Relaxed structures: Pm-3m HfRu(100) on I222 Ag2BaSnS4(001)

9 cells of HfRu(100) on 2 of Ag2BaSnS4(001), with [001] along [110]; the film is strained by +4.7% and +0.2% in the plane and −0.8% along its normal. The learned potential PET-MAD placed the film on the substrate, for up to three pairs of terminations. DFT then relaxed up to 6 Å on each side of the interface, with the rest of the substrate held and the rest of the film rigid, and the same atoms of each slab alone.

The interface (24 Ag, 12 Ba, 36 Hf, 36 Ru, 48 S and 12 Sn atoms), relaxed in r2SCAN+rVV10:
168
Lattice="6.8451 7.1502 0 -6.8451 7.1502 0 0 0 50.4" pbc="T T F"
S -4.937 5.763 7.229
S 1.908 5.763 7.229
S -1.927 8.564 7.23
S 4.918 8.564 7.23
Ag -0.009 0.015 7.298
Ag -0.009 7.165 7.298
Sn -3.429 7.159 8.475
Sn 3.416 7.159 8.475
Ba 0.001 3.582 8.739
Ba 0.001 10.732 8.739
S -2.082 5.752 9.933
S 4.763 5.752 9.933
S -4.769 8.562 9.945
S 2.076 8.562 9.945
Ag -0.001 0.006 10.255
Ag -0.001 7.156 10.255
Ag -3.425 3.58 11.065
Ag 3.42 3.58 11.065
S -1.383 2.164 11.291
S 1.377 4.994 11.293
S -1.383 9.314 11.291
S 1.376 12.144 11.293
Sn 0 3.575 12.649
Ba -3.423 7.15 12.649
Ba 3.423 7.15 12.649
Sn 0 10.725 12.649
S 1.39 2.184 14.028
S -1.39 4.966 14.028
S 1.39 9.334 14.028
S -1.39 12.116 14.028
Ag -3.423 3.575 14.173
Ag 3.423 3.575 14.173
Ag 0 0 15.171
Ag 0 7.15 15.171
S -4.813 5.759 15.315
S 2.032 5.759 15.315
S -2.032 8.541 15.315
S 4.813 8.541 15.315
Ba 0 3.575 16.694
Sn -3.423 7.15 16.694
Sn 3.423 7.15 16.694
Ba 0 10.725 16.694
S -2.032 5.759 18.073
S 4.813 5.759 18.073
S -4.813 8.541 18.073
S 2.032 8.541 18.073
Ag 0 0 18.217
Ag 0 7.15 18.217
Ag -3.423 3.575 19.215
Ag 3.423 3.575 19.215
S -1.39 2.184 19.36
S 1.39 4.966 19.36
S -1.39 9.334 19.36
S 1.39 12.116 19.36
Sn 0 3.575 20.739
Ba -3.423 7.15 20.739
Ba 3.423 7.15 20.739
Sn 0 10.725 20.739
S 1.39 2.184 22.117
S -1.39 4.966 22.117
S 1.39 9.334 22.117
S -1.39 12.116 22.117
Ag -3.423 3.575 22.262
Ag 3.423 3.575 22.262
Ag 0 0 23.26
Ag 0 7.15 23.26
S -4.813 5.759 23.404
S 2.032 5.759 23.404
S -2.032 8.541 23.404
S 4.813 8.541 23.404
Ba 0 3.575 24.783
Sn -3.423 7.15 24.783
Sn 3.423 7.15 24.783
Ba 0 10.725 24.783
S -1.969 5.72 26.065
S -4.829 8.591 26.083
S 2.012 8.599 26.095
S 4.823 5.783 26.19
Ag -0.109 7.33 26.34
Ag -6.821 7.154 26.387
Ag -3.392 3.662 27.391
Ag -3.231 10.694 27.48
S -1.375 2.246 27.562
S 1.496 4.799 27.59
S -1.204 9.383 27.628
S 1.431 12.19 27.576
Ba 3.283 7.226 28.517
Ba -3.275 7.254 28.51
Sn -0.024 3.611 29.073
Sn 1.127 12.044 30.014
Ag -1.342 9.966 30.068
S 1.594 1.868 30.183
S 5.645 6.738 30.464
Ag -1.253 5.334 30.703
S 1.17 7.502 31.203
S 3.545 9.91 31.241
Hf -5.981 7.385 32.045
Hf -3.638 5.288 32.15
Hf -3.708 9.773 32.115
Hf 1.042 9.973 32.126
Hf -1.315 12.009 32.147
Hf -1.291 7.684 32.243
Hf -0.997 2.837 32.27
Hf 1.195 5.183 32.332
Hf 3.669 7.532 32.272
Ru -3.53 7.569 33.699
Ru 1.029 12.307 33.736
Ru 1.119 2.867 33.824
Ru 3.401 5.143 33.755
Ru -1.15 5.202 33.758
Ru 1.136 7.55 33.792
Ru -1.165 9.902 33.81
Ru 3.418 9.975 33.787
Ru 5.7 7.692 33.869
Hf -3.478 5.203 35.386
Hf -5.748 7.593 35.394
Hf -1.19 7.582 35.416
Hf 3.398 7.598 35.429
Hf -3.455 9.964 35.413
Hf 1.109 9.967 35.394
Hf -1.179 12.362 35.394
Hf -1.171 2.853 35.451
Hf 1.11 5.213 35.461
Ru -3.468 7.572 36.937
Ru 1.1 7.588 36.939
Ru 3.38 9.974 36.941
Ru 1.1 12.34 36.942
Ru 1.108 2.811 36.971
Ru -1.187 5.209 36.95
Ru 3.387 5.197 36.954
Ru 5.664 7.571 36.977
Ru -1.185 9.96 36.961
Hf -1.182 2.816 38.604
Hf -3.463 5.2 38.604
Hf 1.1 5.2 38.604
Hf -5.745 7.583 38.604
Hf -1.182 7.583 38.604
Hf 3.382 7.583 38.604
Hf -3.463 9.966 38.604
Hf 1.1 9.966 38.604
Hf -1.182 12.35 38.604
Ru 1.101 2.811 40.12
Ru -1.18 5.194 40.12
Ru 3.383 5.194 40.12
Ru -3.462 7.577 40.12
Ru 1.101 7.577 40.12
Ru 5.665 7.577 40.12
Ru -1.18 9.961 40.12
Ru 3.383 9.961 40.12
Ru 1.101 12.344 40.12
Hf -1.18 2.812 41.85
Hf -3.461 5.195 41.85
Hf 1.102 5.195 41.85
Hf -5.743 7.579 41.85
Hf -1.18 7.579 41.85
Hf 3.384 7.579 41.85
Hf -3.461 9.962 41.85
Hf 1.102 9.962 41.85
Hf -1.18 12.345 41.85
Ru 1.1 2.809 43.126
Ru -1.181 5.192 43.126
Ru 3.382 5.192 43.126
Ru -3.463 7.576 43.126
Ru 1.1 7.576 43.126
Ru 5.664 7.576 43.126
Ru -1.181 9.959 43.126
Ru 3.382 9.959 43.126
Ru 1.1 12.343 43.126

The strained slab of Pm-3m HfRu(100) alone (36 Hf and 36 Ru atoms), relaxed in r2SCAN+rVV10:
72
Lattice="6.8451 7.1502 0 -6.8451 7.1502 0 0 0 24" pbc="T T F"
Hf -1.165 2.849 6.634
Hf -3.448 5.236 6.634
Hf 1.114 5.223 6.639
Hf -5.728 7.619 6.633
Hf -1.169 7.606 6.639
Hf 3.399 7.623 6.64
Hf -3.451 9.989 6.638
Hf 1.117 10.007 6.641
Hf -1.164 12.39 6.641
Ru 1.113 2.852 8.053
Ru -1.169 5.236 8.054
Ru 3.398 5.228 8.057
Ru -3.45 7.617 8.053
Ru 1.116 7.611 8.057
Ru 5.678 7.608 8.054
Ru -1.166 9.995 8.057
Ru 3.397 9.99 8.054
Ru 1.115 12.371 8.054
Hf -1.169 2.844 9.764
Hf -3.451 5.226 9.764
Hf 1.115 5.229 9.764
Hf -5.732 7.61 9.764
Hf -1.168 7.612 9.764
Hf 3.397 7.608 9.763
Hf -3.449 9.996 9.764
Hf 1.115 9.99 9.763
Hf -1.167 12.374 9.763
Ru 1.113 2.843 11.278
Ru -1.168 5.226 11.278
Ru 3.396 5.227 11.28
Ru -3.45 7.61 11.278
Ru 1.114 7.61 11.28
Ru 5.678 7.611 11.278
Ru -1.168 9.993 11.28
Ru 3.397 9.994 11.278
Ru 1.115 12.378 11.279
Hf -1.168 2.844 12.931
Hf -3.45 5.228 12.931
Hf 1.114 5.228 12.931
Hf -5.731 7.611 12.931
Hf -1.168 7.611 12.931
Hf 3.396 7.611 12.931
Hf -3.45 9.995 12.931
Hf 1.114 9.995 12.931
Hf -1.168 12.378 12.931
Ru 1.115 2.839 14.447
Ru -1.167 5.222 14.447
Ru 3.397 5.222 14.447
Ru -3.448 7.606 14.447
Ru 1.115 7.606 14.447
Ru 5.678 7.606 14.447
Ru -1.167 9.989 14.447
Ru 3.397 9.989 14.447
Ru 1.115 12.372 14.447
Hf -1.166 2.84 16.177
Hf -3.447 5.223 16.177
Hf 1.116 5.223 16.177
Hf -5.729 7.607 16.177
Hf -1.166 7.607 16.177
Hf 3.398 7.607 16.177
Hf -3.447 9.99 16.177
Hf 1.116 9.99 16.177
Hf -1.166 12.374 16.177
Ru 1.114 2.837 17.453
Ru -1.168 5.221 17.453
Ru 3.396 5.221 17.453
Ru -3.449 7.604 17.453
Ru 1.114 7.604 17.453
Ru 5.678 7.604 17.453
Ru -1.168 9.987 17.453
Ru 3.396 9.987 17.453
Ru 1.114 12.371 17.453

The interface (24 Ag, 12 Ba, 36 Hf, 36 Ru, 48 S and 12 Sn atoms), relaxed in r2SCAN+rVV10:
168
Lattice="6.8451 7.1502 0 -6.8451 7.1502 0 0 0 50.4" pbc="T T F"
S -4.937 5.763 7.491
S 1.908 5.763 7.491
S -1.927 8.564 7.492
S 4.918 8.564 7.492
Ag -0.009 0.015 7.561
Ag -0.009 7.165 7.561
Sn -3.429 7.159 8.737
Sn 3.416 7.159 8.737
Ba 0.001 3.582 9.001
Ba 0.001 10.732 9.001
S -2.082 5.752 10.195
S 4.763 5.752 10.195
S -4.769 8.562 10.207
S 2.076 8.562 10.207
Ag -0.001 0.006 10.517
Ag -0.001 7.156 10.517
Ag -3.425 3.58 11.327
Ag 3.42 3.58 11.327
S -1.383 2.164 11.553
S 1.377 4.994 11.555
S -1.383 9.314 11.553
S 1.376 12.144 11.555
Sn 0 3.575 12.911
Ba -3.423 7.15 12.911
Ba 3.423 7.15 12.911
Sn 0 10.725 12.911
S 1.39 2.184 14.29
S -1.39 4.966 14.29
S 1.39 9.334 14.29
S -1.39 12.116 14.29
Ag -3.423 3.575 14.435
Ag 3.423 3.575 14.435
Ag 0 0 15.433
Ag 0 7.15 15.433
S -4.813 5.759 15.577
S 2.032 5.759 15.577
S -2.032 8.541 15.577
S 4.813 8.541 15.577
Ba 0 3.575 16.956
Sn -3.423 7.15 16.956
Sn 3.423 7.15 16.956
Ba 0 10.725 16.956
S -2.032 5.759 18.335
S 4.813 5.759 18.335
S -4.813 8.541 18.335
S 2.032 8.541 18.335
Ag 0 0 18.479
Ag 0 7.15 18.479
Ag -3.423 3.575 19.477
Ag 3.423 3.575 19.477
S -1.39 2.184 19.622
S 1.39 4.966 19.622
S -1.39 9.334 19.622
S 1.39 12.116 19.622
Sn 0 3.575 21.001
Ba -3.423 7.15 21.001
Ba 3.423 7.15 21.001
Sn 0 10.725 21.001
S 1.39 2.184 22.379
S -1.39 4.966 22.379
S 1.39 9.334 22.379
S -1.39 12.116 22.379
Ag -3.423 3.575 22.524
Ag 3.423 3.575 22.524
Ag 0 0 23.522
Ag 0 7.15 23.522
S -4.813 5.759 23.666
S 2.032 5.759 23.666
S -2.032 8.541 23.666
S 4.813 8.541 23.666
Ba 0 3.575 25.045
Sn -3.423 7.15 25.045
Sn 3.423 7.15 25.045
Ba 0 10.725 25.045
S -4.899 8.576 26.3
S -2.048 5.712 26.386
S 4.876 5.821 26.446
S 2.084 8.631 26.367
Ag -0.134 0.227 26.622
Ag 0.003 7.203 26.686
Ag 3.35 3.638 27.576
S 1.45 5.12 27.637
S -1.628 9.264 27.603
Ag -3.225 3.547 27.724
S 1.287 11.614 27.99
S -1.059 2.383 28.196
Ba -3.766 7.029 28.711
Ba 3.498 7.393 28.944
Sn -0.37 10.162 29.514
Sn 0.307 4.048 29.551
S -1.702 5.389 30.127
S 0.643 7.879 30.061
Ag 3.945 4.151 30.329
Ag 2.186 11.088 30.329
S -4.97 8.851 30.817
S -0.471 13.618 30.788
Ru 1.638 3.87 31.842
Ru -0.44 6.587 31.827
Ru -0.309 1.536 31.878
Ru 4.315 6.53 31.947
Ru -5.181 6.586 31.896
Ru -0.433 11.369 31.89
Ru -2.582 4.305 31.985
Ru 1.704 8.798 31.966
Ru -2.873 8.862 31.965
Hf 4.079 8.927 33.224
Hf -2.71 6.524 33.334
Hf 1.85 6.463 33.263
Hf -0.471 8.911 33.331
Hf 1.871 11.246 33.279
Hf -2.754 11.261 33.281
Hf -0.436 4.103 33.356
Hf -5.018 8.853 33.48
Hf -0.444 13.641 33.481
Ru -0.463 1.733 35.01
Ru -2.731 4.111 35.006
Ru 1.835 4.119 34.988
Ru -4.993 6.484 35.025
Ru -0.433 6.504 34.978
Ru 4.095 6.502 34.994
Ru -2.716 8.889 35.022
Ru 1.844 8.893 34.989
Ru -0.45 11.265 34.997
Hf -0.45 4.121 36.534
Hf -2.717 6.493 36.53
Hf 1.837 6.508 36.506
Hf -0.436 8.885 36.527
Hf 4.108 8.887 36.499
Hf -2.728 11.271 36.516
Hf 1.843 11.255 36.513
Hf -5.008 8.886 36.581
Hf -0.452 13.642 36.576
Ru -0.444 1.732 38.15
Ru -2.726 4.116 38.15
Ru 1.838 4.116 38.15
Ru -5.008 6.499 38.15
Ru -0.444 6.499 38.15
Ru 4.119 6.499 38.15
Ru -2.726 8.883 38.15
Ru 1.838 8.883 38.15
Ru -0.444 11.266 38.15
Hf -0.443 4.118 39.722
Hf -2.724 6.501 39.722
Hf 1.839 6.501 39.722
Hf -5.006 8.885 39.722
Hf -0.443 8.885 39.722
Hf 4.121 8.885 39.722
Hf -2.724 11.268 39.722
Hf 1.839 11.268 39.722
Hf -0.443 13.652 39.722
Ru -0.443 1.726 41.404
Ru -2.725 4.109 41.404
Ru 1.838 4.109 41.404
Ru -5.007 6.493 41.404
Ru -0.443 6.493 41.404
Ru 4.12 6.493 41.404
Ru -2.725 8.876 41.404
Ru 1.838 8.876 41.404
Ru -0.443 11.259 41.404
Hf -0.44 4.117 42.869
Hf -2.722 6.501 42.869
Hf 1.841 6.501 42.869
Hf -5.004 8.884 42.869
Hf -0.44 8.884 42.869
Hf 4.123 8.884 42.869
Hf -2.722 11.268 42.869
Hf 1.841 11.268 42.869
Hf -0.441 13.651 42.869

The strained slab of Pm-3m HfRu(100) alone (36 Hf and 36 Ru atoms), relaxed in r2SCAN+rVV10:
72
Lattice="6.8451 7.1502 0 -6.8451 7.1502 0 0 0 24" pbc="T T F"
Ru -0.439 1.756 6.606
Ru -2.72 4.14 6.606
Ru 1.843 4.14 6.606
Ru -5.002 6.523 6.606
Ru -0.439 6.523 6.606
Ru 4.125 6.523 6.606
Ru -2.72 8.906 6.606
Ru 1.843 8.906 6.606
Ru -0.439 11.29 6.606
Hf -0.439 4.14 7.893
Hf -2.72 6.523 7.893
Hf 1.843 6.523 7.893
Hf -5.002 8.906 7.893
Hf -0.439 8.906 7.893
Hf 4.125 8.906 7.893
Hf -2.72 11.29 7.892
Hf 1.843 11.29 7.893
Hf -0.439 13.673 7.893
Ru -0.439 1.756 9.597
Ru -2.72 4.14 9.597
Ru 1.843 4.14 9.597
Ru -5.002 6.523 9.597
Ru -0.439 6.523 9.597
Ru 4.125 6.523 9.597
Ru -2.72 8.907 9.597
Ru 1.843 8.907 9.597
Ru -0.439 11.29 9.597
Hf -0.439 4.14 11.099
Hf -2.72 6.523 11.099
Hf 1.843 6.523 11.099
Hf -5.002 8.906 11.099
Hf -0.439 8.906 11.099
Hf 4.125 8.906 11.099
Hf -2.72 11.29 11.099
Hf 1.843 11.29 11.099
Hf -0.439 13.673 11.099
Ru -0.439 1.756 12.727
Ru -2.72 4.14 12.727
Ru 1.843 4.14 12.727
Ru -5.002 6.523 12.727
Ru -0.439 6.523 12.727
Ru 4.125 6.523 12.727
Ru -2.72 8.906 12.727
Ru 1.843 8.906 12.727
Ru -0.439 11.29 12.727
Hf -0.437 4.142 14.3
Hf -2.719 6.525 14.3
Hf 1.845 6.525 14.3
Hf -5.001 8.909 14.3
Hf -0.437 8.909 14.3
Hf 4.126 8.909 14.3
Hf -2.719 11.292 14.3
Hf 1.845 11.292 14.3
Hf -0.437 13.675 14.3
Ru -0.438 1.75 15.981
Ru -2.72 4.133 15.981
Ru 1.844 4.133 15.981
Ru -5.001 6.516 15.981
Ru -0.438 6.516 15.981
Ru 4.126 6.516 15.981
Ru -2.719 8.9 15.981
Ru 1.844 8.9 15.981
Ru -0.438 11.283 15.981
Hf -0.435 4.141 17.446
Hf -2.717 6.525 17.446
Hf 1.847 6.525 17.446
Hf -4.998 8.908 17.446
Hf -0.435 8.908 17.446
Hf 4.128 8.908 17.446
Hf -2.717 11.291 17.446
Hf 1.847 11.291 17.446
Hf -0.435 13.675 17.446
